Relaxed crystal structures

AlOCl (Pca21), relaxed in r2SCAN:
{"group": "Pca2_1", "cell": {"a": 5.525, "b": 8.428, "c": 4.94}, "sites": [["Al", "4a", 0.0893, 0.0944, 0], ["O", "4a", 0.1279, 0.0376, 0.346], ["Cl", "4a", 0.9971, 0.3261, 0.9048]]}

HBO (Pca21), relaxed in r2SCAN:
{"group": "Pca2_1", "cell": {"a": 4.599, "b": 5.403, "c": 4.113}, "sites": [["B", "4a", 0.0939, 0.1216, 0], ["O", "4a", 0.1185, 0.0598, 0.351], ["H", "4a", 0.0294, 0.3324, 0.9493]]}

HBO (I41md), relaxed in r2SCAN:
{"group": "I4_1md", "cell": {"a": 5.837, "c": 5.198}, "sites": [["B", "8b", 0, 0.1808, 0], ["O", "8b", 0, 0.3108, 0.2453], ["H", "8b", 0, 0.3006, 0.8154]]}

HBO (R32), relaxed in r2SCAN:
{"group": "R32", "cell": {"a": 6.95, "c": 8.992}, "sites": [["B", "9d", 0.1976, 0, 0], ["O", "9d", 0.8026, 0, 0], ["H", "9d", 0.3689, 0, 0]]}

PON (P212121), relaxed in r2SCAN:
{"group": "P2_12_12_1", "cell": {"a": 4.523, "b": 4.937, "c": 6.552}, "sites": [["P", "4a", 0.0573, 0.3118, 0.1399], ["N", "4a", 0.975, 0.1219, 0.3203], ["O", "4a", 0.891, 0.2394, 0.9313]]}

PON (R32), relaxed in r2SCAN:
{"group": "R32", "cell": {"a": 7.791, "c": 7.25}, "sites": [["P", "9d", 0.2031, 0, 0], ["N", "9d", 0.7999, 0, 0], ["O", "9e", 0.3275, 0, 0.5]]}

PON (Cc), relaxed in r2SCAN:
{"group": "Ia", "cell": {"a": 8.432, "b": 4.788, "c": 10.374, "beta": 90.92}, "sites": [["P", "4a", 0.25, 0.9771, 0], ["P", "4a", 0.0231, 0.2374, 0.1648], ["P", "4a", 0.9953, 0.7697, 0.8292], ["O", "4a", 0.9663, 0.0448, 0.2821], ["N", "4a", 0.0058, 0.9547, 0.7071], ["N", "4a", 0.189, 0.1469, 0.1172], ["O", "4a", 0.8294, 0.8098, 0.9006], ["O", "4a", 0.898, 0.1979, 0.049], ["N", "4a", 0.1364, 0.7705, 0.9281]]}
